Relaxed structures: Amm2 BaTiO3(010) on I-42d ZnSiAs2(101)

3 cells of BaTiO3(010) on 2 of ZnSiAs2(101), with [001] along [010]; the film is strained by +2.8% and −1.6% in the plane and −0.4% along its normal. The learned potential PET-MAD placed the film on the substrate, for up to three pairs of terminations. DFT then relaxed up to 6 Å on each side of the interface, with the rest of the substrate held and the rest of the film rigid, and the same atoms of each slab alone.

The interface (40 As, 21 Ba, 63 O, 20 Si, 21 Ti and 20 Zn atoms), relaxed in r2SCAN+rVV10:
185
Lattice="5.5918 0 0 0 12.2522 0 0 0 60.48" pbc="T T F"
As 1.811 1.494 7.398
Zn 0.092 0.059 7.914
Zn 0.426 3.081 8.631
As 1.569 5.228 8.801
As 4.024 11.009 8.889
Si 2.779 0.737 9.413
As 1.378 8.838 9.847
Si 0.317 6.821 9.934
As 4.142 2.592 10.091
Si 2.823 4.456 10.659
Si 5.558 10.576 10.678
As 1.399 0.14 11.268
As 4.135 6.328 11.304
Zn 2.725 8.251 11.883
Zn 0.024 2.031 11.95
As 1.479 3.9 12.543
As 4.254 10.025 12.564
Zn 0 5.745 13.175
Zn 2.796 11.871 13.175
As 4.194 1.502 13.86
As 1.398 7.628 13.86
Si 2.796 3.32 14.419
Si 0 9.446 14.419
As 4.123 5.171 15.041
As 1.327 11.297 15.041
Si 0 0.895 15.663
Si 2.796 7.021 15.663
As 1.398 2.713 16.222
As 4.194 8.84 16.222
Zn 0 4.596 16.907
Zn 2.796 10.722 16.907
As 4.264 0.321 17.528
As 1.468 6.447 17.528
Zn 2.796 2.171 18.15
Zn 0 8.297 18.15
As 4.194 4.054 18.835
As 1.398 10.18 18.835
Si 2.796 5.872 19.394
Si 0 11.998 19.394
As 1.327 1.597 20.016
As 4.123 7.723 20.016
Si 0 3.447 20.638
Si 2.796 9.573 20.638
As 1.398 5.266 21.197
As 4.194 11.392 21.197
Zn 2.796 1.022 21.882
Zn 0 7.148 21.882
As 4.264 2.873 22.504
As 1.468 8.999 22.504
Zn 2.796 4.723 23.126
Zn 0 10.849 23.126
As 1.398 0.48 23.811
As 4.194 6.606 23.811
Si 0 2.298 24.37
Si 2.796 8.424 24.37
As 1.327 4.149 24.992
As 4.123 10.275 24.992
Si 0 5.999 25.614
Si 2.796 12.125 25.614
As 4.194 1.691 26.173
As 1.398 7.817 26.173
Zn 2.823 3.589 26.833
Zn 0.014 9.716 26.836
As 4.288 5.428 27.508
As 1.461 11.581 27.456
Zn 2.783 7.254 28.109
Zn 5.539 1.115 28.172
As 4.154 9.166 28.683
As 1.349 3.051 28.761
Si 2.793 11.016 29.304
Si 0.035 4.922 29.403
As 1.4 6.721 30.043
Si 3.115 2.53 30.129
As 4.173 0.506 30.208
Si 5.582 8.613 30.469
As 1.16 10.627 30.954
As 4.371 4.127 31.259
Zn 2.92 6.051 31.929
Zn 2.618 9.312 32.208
As 4.503 7.983 32.413
O 2.19 5.272 33.627
O 1.857 1.023 33.819
O 1.825 9.095 33.96
Ba 0.518 3.027 34.556
Ba 0.449 11.141 34.576
Ba 0.545 7.037 34.95
O 3.356 3.088 34.985
O 3.349 11.258 35.006
Ti 3.068 0.865 35.083
Ti 3.159 4.943 35.131
O 3.377 7.161 35.214
Ti 3.17 8.996 35.182
O 4.852 1.037 36.22
O 4.785 5.051 36.281
O 4.87 9.221 36.278
O 1.895 5.019 36.41
O 1.976 0.987 36.518
O 2.025 9.142 36.582
Ti 0.383 0.834 37.724
Ba 3.261 2.936 37.811
O 0.481 3.085 37.791
Ti 0.391 4.889 37.792
O 0.475 7.179 37.776
Ti 0.406 9.031 37.786
Ba 3.26 11.148 37.82
O 0.482 11.259 37.777
Ba 3.254 7.03 37.868
O 4.677 0.994 39.133
O 1.893 0.994 39.248
O 1.884 5.065 39.212
O 4.676 5.06 39.159
O 4.671 9.155 39.156
O 1.876 9.159 39.263
Ti 3.183 0.839 40.61
Ba 0.438 2.957 40.61
O 3.269 3.089 40.612
Ti 3.183 4.923 40.61
Ba 0.438 7.041 40.61
O 3.269 7.173 40.612
Ti 3.183 9.007 40.61
Ba 0.438 11.125 40.61
O 3.269 11.257 40.612
O 1.905 0.999 42.017
O 4.701 0.999 42.027
O 1.905 5.083 42.017
O 4.701 5.083 42.027
O 1.905 9.167 42.017
O 4.701 9.167 42.027
Ti 0.388 0.839 43.432
Ba 3.234 2.957 43.432
O 0.473 3.089 43.434
Ti 0.388 4.923 43.432
Ba 3.234 7.041 43.432
O 0.473 7.173 43.434
Ti 0.388 9.007 43.432
Ba 3.234 11.125 43.432
O 0.473 11.257 43.434
O 1.905 0.999 44.849
O 4.701 0.999 44.839
O 1.905 5.083 44.849
O 4.701 5.083 44.839
O 1.905 9.167 44.849
O 4.701 9.167 44.839
Ti 3.183 0.839 46.254
Ba 0.438 2.957 46.253
O 3.269 3.089 46.255
Ti 3.183 4.923 46.254
Ba 0.438 7.041 46.253
O 3.269 7.173 46.255
Ti 3.183 9.007 46.254
Ba 0.438 11.125 46.253
O 3.269 11.257 46.255
O 1.905 0.999 47.66
O 4.701 0.999 47.67
O 1.905 5.083 47.66
O 4.701 5.083 47.67
O 1.905 9.167 47.66
O 4.701 9.167 47.67
Ba 3.254 2.961 49.044
Ba 3.254 7.045 49.044
Ba 3.254 11.129 49.044
Ti 0.377 0.847 49.093
O 0.472 3.093 49.092
Ti 0.377 4.931 49.093
O 0.472 7.177 49.092
Ti 0.377 9.015 49.093
O 0.472 11.261 49.092
O 1.939 0.984 50.376
O 1.939 5.068 50.376
O 1.939 9.152 50.376
O 4.816 1.014 50.572
O 4.816 5.099 50.572
O 4.816 9.183 50.572
Ti 3.065 0.881 51.784
Ti 3.065 4.965 51.784
Ti 3.065 9.049 51.784
O 3.386 3.077 51.862
O 3.386 7.161 51.862
O 3.386 11.245 51.862
Ba 0.493 2.979 52.047
Ba 0.493 7.063 52.047
Ba 0.493 11.147 52.047
O 1.873 0.992 53.053
O 1.873 5.077 53.053
O 1.873 9.161 53.053

The strained slab of Amm2 BaTiO3(010) alone (21 Ba, 63 O and 21 Ti atoms), relaxed in r2SCAN+rVV10:
105
Lattice="5.5918 0 0 0 12.2522 0 0 0 33.6" pbc="T T F"
O 1.859 0.999 7.194
O 1.859 5.083 7.194
O 1.859 9.167 7.193
Ba 0.49 2.994 8.195
Ba 0.491 7.078 8.194
Ba 0.491 11.162 8.194
O 3.373 3.081 8.386
O 3.373 7.165 8.386
O 3.373 11.249 8.386
Ti 3.062 0.899 8.452
Ti 3.062 4.983 8.452
Ti 3.062 9.067 8.452
O 4.82 1.018 9.644
O 4.821 5.102 9.644
O 4.82 9.186 9.644
O 1.945 0.989 9.869
O 1.945 5.073 9.87
O 1.945 9.157 9.869
Ti 0.369 0.854 11.14
O 0.469 3.098 11.134
Ti 0.369 4.938 11.14
O 0.469 7.182 11.134
Ti 0.369 9.022 11.14
O 0.469 11.266 11.134
Ba 3.245 2.974 11.185
Ba 3.245 7.059 11.185
Ba 3.245 11.143 11.185
O 4.661 0.999 12.519
O 4.66 5.083 12.519
O 4.66 9.168 12.519
O 1.873 1.003 12.605
O 1.872 5.087 12.605
O 1.873 9.171 12.605
Ti 3.169 0.853 13.976
Ba 0.423 2.971 13.975
O 3.254 3.103 13.977
Ti 3.169 4.937 13.976
Ba 0.423 7.055 13.975
O 3.254 7.187 13.977
Ti 3.169 9.021 13.976
Ba 0.423 11.139 13.975
O 3.254 11.271 13.977
O 1.891 1.013 15.382
O 4.686 1.013 15.392
O 1.891 5.098 15.382
O 4.686 5.097 15.392
O 1.891 9.181 15.382
O 4.686 9.181 15.392
Ti 0.373 0.853 16.797
Ba 3.219 2.971 16.797
O 0.458 3.103 16.799
Ti 0.373 4.937 16.797
Ba 3.219 7.055 16.797
O 0.458 7.187 16.799
Ti 0.373 9.021 16.797
Ba 3.219 11.139 16.797
O 0.458 11.271 16.799
O 1.891 1.013 18.214
O 4.687 1.013 18.204
O 1.891 5.097 18.214
O 4.687 5.098 18.204
O 1.891 9.181 18.214
O 4.687 9.181 18.204
Ti 3.169 0.853 19.619
Ba 0.423 2.971 19.619
O 3.254 3.103 19.621
Ti 3.169 4.937 19.619
Ba 0.423 7.055 19.619
O 3.254 7.187 19.621
Ti 3.169 9.021 19.619
Ba 0.423 11.139 19.619
O 3.254 11.271 19.621
O 1.891 1.013 21.026
O 4.686 1.013 21.036
O 1.891 5.098 21.026
O 4.686 5.097 21.036
O 1.891 9.181 21.026
O 4.686 9.181 21.036
Ba 3.239 2.975 22.409
Ba 3.239 7.059 22.409
Ba 3.239 11.143 22.409
Ti 0.363 0.861 22.458
O 0.457 3.108 22.458
Ti 0.363 4.945 22.458
O 0.457 7.192 22.458
Ti 0.363 9.029 22.458
O 0.457 11.276 22.458
O 1.925 0.999 23.741
O 1.925 5.083 23.741
O 1.925 9.167 23.741
O 4.802 1.029 23.937
O 4.802 5.113 23.937
O 4.802 9.197 23.937
Ti 3.051 0.895 25.15
Ti 3.051 4.979 25.15
Ti 3.051 9.063 25.15
O 3.372 3.091 25.228
O 3.372 7.175 25.228
O 3.372 11.259 25.228
Ba 0.479 2.993 25.412
Ba 0.479 7.077 25.412
Ba 0.479 11.162 25.412
O 1.859 1.007 26.418
O 1.859 5.091 26.418
O 1.859 9.175 26.418
